Relaxed structures: Ru2PtAl3

In Ru2PtAl3, a fraction x of the Pt atoms was replaced by Cu. Every composition used one cell of 12 atoms with 2 of these sites, and the atoms and the lattice relaxed.

Ru2PtAl3 (P2/m), relaxed in r2SCAN (our DFT code):
{"group": "P2/m", "cell": {"a": 4.188, "b": 3.063, "c": 6.638, "beta": 108.35}, "sites": [["Al", "1e", 0.5, 0.5, 0], ["Al", "2n", 0.1732, 0.5, 0.3465], ["Pt", "1a", 0, 0, 0], ["Ru", "2m", 0.3374, 0, 0.6748]]}

Ru2PtAl3 (P2/m), relaxed in PBEsol (our DFT code):
{"group": "P2/m", "cell": {"a": 4.18, "b": 3.058, "c": 6.624, "beta": 108.35}, "sites": [["Al", "1e", 0.5, 0.5, 0], ["Al", "2n", 0.1731, 0.5, 0.3463], ["Pt", "1a", 0, 0, 0], ["Ru", "2m", 0.3374, 0, 0.6749]]}

Ru2PtAl3 (P2/m), relaxed in r2SCAN-L (VASP):
{"group": "P2/m", "cell": {"a": 4.2, "b": 3.077, "c": 6.66, "beta": 108.34}, "sites": [["Al", "1e", 0.5, 0.5, 0], ["Al", "2n", 0.1734, 0.5, 0.3471], ["Pt", "1a", 0, 0, 0], ["Ru", "2m", 0.3375, 0, 0.675]]}

Ru2PtAl3 (P2/m), relaxed in HSE06 (our DFT code):
{"group": "P2/m", "cell": {"a": 4.176, "b": 3.053, "c": 6.621, "beta": 108.35}, "sites": [["Al", "1e", 0.5, 0.5, 0], ["Al", "2n", 0.1741, 0.5, 0.3481], ["Pt", "1a", 0, 0, 0], ["Ru", "2m", 0.3376, 0, 0.6753]]}

Ru2PtAl3 (P2/m), relaxed in rev-vdW-DF2 (CP2K):
{"group": "P2/m", "cell": {"a": 4.207, "b": 3.081, "c": 6.669, "beta": 108.35}, "sites": [["Al", "1e", 0.5, 0.5, 0], ["Al", "2n", 0.1732, 0.5, 0.3465], ["Pt", "1a", 0, 0, 0], ["Ru", "2m", 0.3376, 0, 0.6751]]}

Ru4CuPtAl6 (C2/m), relaxed in PBEsol (our DFT code):
{"group": "C2/m", "cell": {"a": 8.3, "b": 6.097, "c": 6.601, "beta": 108.26}, "sites": [["Al", "4e", 0.25, 0.25, 0], ["Al", "8j", 0.0869, 0.2516, 0.3476], ["Cu", "2a", 0, 0, 0], ["Pt", "2b", 0, 0.5, 0], ["Ru", "4i", 0.1668, 0, 0.6792], ["Ru", "4i", 0.1727, 0.5, 0.6794]]}

Ru4CuPtAl6 (C2/m), relaxed in r2SCAN-L (VASP):
{"group": "C2/m", "cell": {"a": 8.336, "b": 6.131, "c": 6.636, "beta": 108.24}, "sites": [["Al", "4e", 0.25, 0.25, 0], ["Al", "8j", 0.0872, 0.2519, 0.3486], ["Cu", "2a", 0, 0, 0], ["Pt", "2b", 0, 0.5, 0], ["Ru", "4i", 0.1665, 0, 0.6798], ["Ru", "4i", 0.1732, 0.5, 0.6797]]}

Ru4CuPtAl6 (C2/m), relaxed in HSE06 (our DFT code):
{"group": "C2/m", "cell": {"a": 8.292, "b": 6.095, "c": 6.606, "beta": 108.25}, "sites": [["Al", "4e", 0.25, 0.25, 0], ["Al", "8j", 0.0876, 0.2525, 0.3505], ["Cu", "2a", 0, 0, 0], ["Pt", "2b", 0, 0.5, 0], ["Ru", "4i", 0.1671, 0, 0.6799], ["Ru", "4i", 0.1729, 0.5, 0.6802]]}

Ru4CuPtAl6 (C2/m), relaxed in rev-vdW-DF2 (CP2K):
{"group": "C2/m", "cell": {"a": 8.357, "b": 6.144, "c": 6.654, "beta": 108.24}, "sites": [["Al", "4e", 0.25, 0.25, 0], ["Al", "8j", 0.0872, 0.2522, 0.3485], ["Cu", "2a", 0, 0, 0], ["Pt", "2b", 0, 0.5, 0], ["Ru", "4i", 0.1667, 0, 0.6796], ["Ru", "4i", 0.173, 0.5, 0.6798]]}

Ru2CuAl3 (P2/m), relaxed in r2SCAN (our DFT code):
{"group": "P2/m", "cell": {"a": 4.128, "b": 3.051, "c": 6.574, "beta": 108.24}, "sites": [["Al", "1e", 0.5, 0.5, 0], ["Al", "2n", 0.1734, 0.5, 0.3466], ["Cu", "1a", 0, 0, 0], ["Ru", "2m", 0.3408, 0, 0.682]]}

Ru2CuAl3 (P2/m), relaxed in PBEsol (our DFT code):
{"group": "P2/m", "cell": {"a": 4.122, "b": 3.043, "c": 6.567, "beta": 108.21}, "sites": [["Al", "1e", 0.5, 0.5, 0], ["Al", "2n", 0.1731, 0.5, 0.3462], ["Cu", "1a", 0, 0, 0], ["Ru", "2m", 0.3407, 0, 0.6818]]}
